Relaxed structures: P42/mnm TaO2(100) on R3m InGaZnO4(11-20)

7 cells of TaO2(100) on 2 of InGaZnO4(11-20), with [01-1] along [1-100]; the film is strained by +1.2% and −1.7% in the plane and +0.1% along its normal. The learned potential PET-MAD placed the film on the substrate, for up to three pairs of terminations. DFT then relaxed up to 6 Å on each side of the interface, with the rest of the substrate held and the rest of the film rigid, and the same atoms of each slab alone.

The interface (22 Ga, 22 In, 158 O, 35 Ta and 22 Zn atoms), relaxed in r2SCAN+rVV10:
259
Lattice="5.7329 0 0 -1.911 17.1474 0 0 0 44.8" pbc="T T F"
O 3.889 4.18 7.266
O 3.836 7.833 7.296
O 0.067 12.754 7.266
O 0.014 16.407 7.296
O 0.313 2.14 7.377
O 1.783 5.733 7.409
O 2.224 10.713 7.377
O 3.694 14.306 7.409
In 1.935 3.436 7.524
Ga 3.629 6.018 7.538
In 3.846 12.01 7.524
Ga -0.193 14.592 7.538
Zn 0.366 0.28 7.635
Zn 2.277 8.854 7.635
O 2.913 2 8.937
In 4.801 3.05 8.937
O 1.027 8.067 8.905
Zn -0.905 8.566 8.919
O -0.908 10.573 8.937
In 0.979 11.623 8.937
O 2.938 16.641 8.905
Zn 1.006 17.14 8.919
Ga 0.924 6.088 9.018
Ga 2.835 14.662 9.018
O 4.77 6.097 9.082
O 0.949 14.671 9.082
O 0.88 4.138 9.251
O 2.791 12.712 9.251
O 3.869 8.072 10.63
O 0.047 16.645 10.63
O -0.022 1.939 10.667
In 1.912 2.963 10.693
O 3.788 4.095 10.661
Ga 3.816 6.053 10.698
O 1.916 6.177 10.675
Zn 1.932 8.552 10.687
O 1.889 10.513 10.667
In 3.823 11.536 10.693
O -0.034 12.669 10.661
Ga -0.006 14.627 10.698
O 3.827 14.751 10.675
Zn -1.89 17.125 10.687
Zn 2.867 0.006 12.323
O 2.867 1.974 12.323
In 4.777 3.033 12.323
O 0.956 4.107 12.323
Ga 0.956 6.055 12.323
O 4.777 6.074 12.323
O 0.956 8.024 12.323
Zn -0.956 8.58 12.323
O -0.956 10.547 12.323
In 0.956 11.607 12.323
O 2.867 12.68 12.323
O 0.955 14.647 12.323
Ga 2.867 14.629 12.323
O 2.867 16.597 12.323
Zn 0 0.006 13.978
O 0 1.974 13.978
In 1.911 3.033 13.978
O 3.822 4.107 13.978
O 1.911 6.074 13.978
Ga 3.822 6.055 13.978
O 3.822 8.024 13.978
Zn 1.911 8.58 13.978
O 1.911 10.547 13.978
In 3.822 11.607 13.978
O 0 12.68 13.978
Ga 0 14.629 13.978
O 3.822 14.647 13.978
O 0 16.597 13.978
Zn 2.867 0.006 15.633
O 2.867 1.974 15.633
In 4.777 3.033 15.633
O 0.956 4.107 15.633
Ga 0.956 6.055 15.633
O 4.777 6.074 15.633
O 0.956 8.024 15.633
Zn -0.956 8.58 15.633
O -0.956 10.547 15.633
In 0.956 11.607 15.633
O 2.867 12.68 15.633
O 0.955 14.647 15.633
Ga 2.867 14.629 15.633
O 2.867 16.597 15.633
Zn 0 0.006 17.288
O 0 1.974 17.288
In 1.911 3.033 17.288
O 3.822 4.107 17.288
O 1.911 6.074 17.288
Ga 3.822 6.055 17.288
O 3.822 8.024 17.288
Zn 1.911 8.58 17.288
O 1.911 10.547 17.288
In 3.822 11.607 17.288
O 0 12.68 17.288
Ga 0 14.629 17.288
O 3.822 14.647 17.288
O 0 16.597 17.288
Zn 2.867 0.006 18.943
O 2.867 1.974 18.943
In 4.777 3.033 18.943
O 0.956 4.107 18.943
Ga 0.956 6.055 18.943
O 4.777 6.074 18.943
O 0.956 8.024 18.943
Zn -0.956 8.58 18.943
O -0.956 10.547 18.943
In 0.956 11.607 18.943
O 2.867 12.68 18.943
O 0.955 14.647 18.943
Ga 2.867 14.629 18.943
O 2.867 16.597 18.943
O 1.87 10.451 20.536
O 0.089 1.965 20.643
In 1.987 3.049 20.633
O 3.873 4.159 20.596
Ga 3.845 6.105 20.604
O 1.946 6.174 20.554
Zn 1.935 8.517 20.601
In 3.775 11.545 20.58
O -0.061 12.634 20.605
Ga -0.004 14.604 20.608
O 3.82 14.673 20.588
O 0.023 16.584 20.593
Zn -1.894 17.103 20.587
O 3.895 8.072 20.725
Ga 0.931 6.034 22.134
In 0.881 11.483 22.146
O 2.686 12.613 22.075
Zn 2.879 0.185 22.159
In 4.923 3.141 22.157
Ga 2.829 14.56 22.23
O 2.796 16.568 22.234
O 1.086 4.208 22.255
O 4.752 6.107 22.307
O 0.908 14.525 22.309
O 3.057 2.126 22.379
O 1.004 7.894 22.429
Zn 4.735 8.597 22.46
O -1.058 10.6 22.474
O 4.006 14.14 23.604
O -0.229 16.881 23.605
O 1.806 10.561 23.718
Ga -0.188 15.088 23.721
Zn 5.575 0.207 23.757
In 3.53 11.852 23.93
O 4.511 3.925 24.04
Ga 4.415 5.966 24.148
Zn 1.464 8.79 24.078
In 2.413 3.01 24.394
O 4.331 7.829 24.536
O 2.839 5.554 24.962
O 0.256 1.621 25.082
O 0.093 5.535 25.318
O 2.532 16.699 25.317
O 2.317 12.73 25.418
O 0.41 14.809 25.434
O -0.57 12.046 25.466
Ta -0.141 3.566 25.67
O 1.707 7.769 25.658
O 3.566 10.015 25.672
O 3.935 2.405 26.049
Ta 3.433 8.117 26.302
Ta 0.888 13.125 26.414
Ta 1.704 5.581 26.458
Ta 5.034 0.914 26.688
Ta 1.718 15.637 26.745
Ta -0.957 10.776 26.888
O 3.719 6.566 27.395
O -0.593 8.951 27.391
O 0.809 11.393 27.547
O 5.119 4.134 27.648
O 3.467 16.253 27.636
O 0.894 1.512 27.661
O 2.353 4.199 27.68
O 0.783 6.556 27.923
O 2.331 8.971 27.916
O -0.754 13.766 27.902
O 2.042 13.991 27.865
O 0.47 16.426 27.908
O 3.542 11.453 28.105
O 3.9 1.447 28.266
Ta 3.563 3.419 28.873
Ta 4.912 5.73 28.931
Ta 2.134 1.029 29.031
Ta 0.665 8.281 28.985
Ta -1.057 15.498 29.01
Ta 1.91 10.578 29.078
Ta 3.411 13.255 29.088
O 4.666 7.546 29.934
O 0.167 10.029 29.954
O 0.627 0.16 30.104
O 2.038 2.66 30.131
O 3.359 5.138 30.062
O 1.682 12.429 30.073
O 3.141 14.938 30.191
O 0.473 5.089 30.308
O 4.852 2.683 30.428
O 1.778 7.568 30.408
O 0.283 14.896 30.35
O 3.404 0.18 30.484
O 3.122 10.047 30.492
O -1.255 12.473 30.532
Ta 5.093 0.899 31.471
Ta 0.725 3.349 31.471
Ta 2.09 5.798 31.471
Ta 3.455 8.248 31.471
Ta -0.913 10.697 31.471
Ta 0.452 13.147 31.471
Ta 1.817 15.597 31.471
O 0.998 1.589 32.554
O 2.363 4.038 32.554
O 3.728 6.488 32.554
O -0.64 8.938 32.554
O 0.725 11.387 32.554
O 2.09 13.837 32.554
O 3.455 16.287 32.554
O 3.904 1.567 32.947
O 5.268 4.017 32.947
O 0.9 6.466 32.947
O 2.266 8.916 32.947
O 3.631 11.366 32.947
O -0.738 13.815 32.947
O 0.628 16.265 32.947
Ta 2.21 0.908 33.934
Ta 3.575 3.358 33.934
Ta 4.94 5.808 33.934
Ta 0.572 8.257 33.934
Ta 1.937 10.707 33.934
Ta 3.302 13.157 33.934
Ta -1.066 15.606 33.934
O 0.533 0.239 35.02
O 1.898 2.688 35.02
O 3.263 5.138 35.02
O 4.628 7.588 35.02
O 0.26 10.037 35.02
O 1.625 12.487 35.02
O 2.99 14.937 35.02
O 3.274 0.312 35.577
O 4.639 2.761 35.577
O 0.271 5.211 35.577
O 1.636 7.66 35.577
O 3.001 10.11 35.577
O -1.367 12.56 35.577
O -0.001 15.009 35.577
Ta 5.067 0.918 36.328
Ta 0.699 3.367 36.328
Ta 2.064 5.817 36.328
Ta 3.429 8.267 36.328
Ta -0.939 10.716 36.328
Ta 0.426 13.166 36.328
Ta 1.791 15.615 36.328
O 0.335 1.964 37.617
O 1.7 4.413 37.617
O 3.065 6.863 37.617
O 4.43 9.313 37.617
O 0.062 11.762 37.617
O 1.427 14.212 37.617
O 2.792 16.662 37.617

The strained slab of P42/mnm TaO2(100) alone (70 O and 35 Ta atoms), relaxed in r2SCAN+rVV10:
105
Lattice="5.7329 0 0 -1.911 17.1474 0 0 0 25.6" pbc="T T F"
O 2.735 16.93 6.542
O 0.233 5.049 6.741
O -0.225 12.091 6.665
O 4.416 2.625 6.904
O 2.232 7.204 6.887
O 3.697 9.639 6.872
O 0.639 14.727 6.991
Ta 4.359 4.348 7.552
Ta 1.764 5.544 7.726
Ta 5.118 1.063 7.915
Ta -0.784 10.759 7.916
Ta 1.978 15.808 7.905
Ta 3.409 8.183 8.028
Ta 0.568 13.166 8.11
O 4.025 6.383 8.604
O -0.5 8.867 8.703
O 2.354 13.932 8.69
O 1.095 1.382 8.79
O 2.598 4.093 8.778
O 0.902 11.194 8.79
O 3.682 16.248 8.84
O 3.701 11.4 9.196
O 5.133 4.125 9.339
O 1.108 6.47 9.328
O 2.331 8.941 9.343
O 0.721 16.276 9.326
O 3.989 1.634 9.399
O -0.675 13.827 9.371
Ta 2.23 0.965 10.273
Ta 3.303 13.109 10.335
Ta 3.533 3.335 10.434
Ta 5.07 5.945 10.387
Ta 0.614 8.212 10.36
Ta 2.054 10.832 10.387
Ta -0.988 15.695 10.379
O 1.877 2.703 11.349
O 3.344 5.204 11.311
O 0.341 10.077 11.341
O 0.585 0.237 11.388
O 4.642 7.668 11.357
O 1.679 12.538 11.449
O 3.1 14.951 11.368
O 3.437 0.253 11.802
O 4.789 2.771 11.817
O 0.464 5.169 11.771
O 1.801 7.64 11.815
O 3.203 10.052 11.78
O -1.165 12.533 11.766
O 0.218 14.95 11.77
Ta 5.119 0.955 12.829
Ta 0.751 3.405 12.829
Ta 2.116 5.854 12.829
Ta 3.481 8.304 12.829
Ta -0.887 10.754 12.829
Ta 0.478 13.203 12.829
Ta 1.843 15.653 12.829
O 1.023 1.645 13.913
O 2.388 4.095 13.913
O 3.753 6.544 13.913
O -0.615 8.994 13.913
O 0.75 11.444 13.913
O 2.115 13.893 13.913
O 3.48 16.343 13.913
O 3.929 1.623 14.305
O -0.439 4.073 14.305
O 0.926 6.522 14.305
O 2.291 8.972 14.305
O 3.656 11.422 14.305
O -0.712 13.871 14.305
O 0.653 16.321 14.305
Ta 2.235 0.965 15.293
Ta 3.6 3.414 15.293
Ta 4.965 5.864 15.293
Ta 0.597 8.314 15.293
Ta 1.962 10.763 15.293
Ta 3.327 13.213 15.293
Ta -1.041 15.662 15.293
O 0.558 0.295 16.379
O 1.923 2.745 16.379
O 3.288 5.194 16.379
O 4.653 7.644 16.379
O 0.285 10.094 16.379
O 1.65 12.543 16.379
O 3.015 14.993 16.379
O 3.3 0.368 16.936
O 4.665 2.817 16.936
O 0.297 5.267 16.936
O 1.662 7.717 16.936
O 3.027 10.166 16.936
O -1.341 12.616 16.936
O 0.024 15.066 16.936
Ta 5.092 0.974 17.686
Ta 0.724 3.424 17.686
Ta 2.089 5.873 17.686
Ta 3.454 8.323 17.686
Ta -0.914 10.773 17.686
Ta 0.451 13.222 17.686
Ta 1.816 15.672 17.686
O 0.361 2.02 18.976
O 1.726 4.47 18.976
O 3.091 6.92 18.976
O 4.456 9.369 18.976
O 0.088 11.819 18.976
O 1.453 14.268 18.976
O 2.818 16.718 18.976
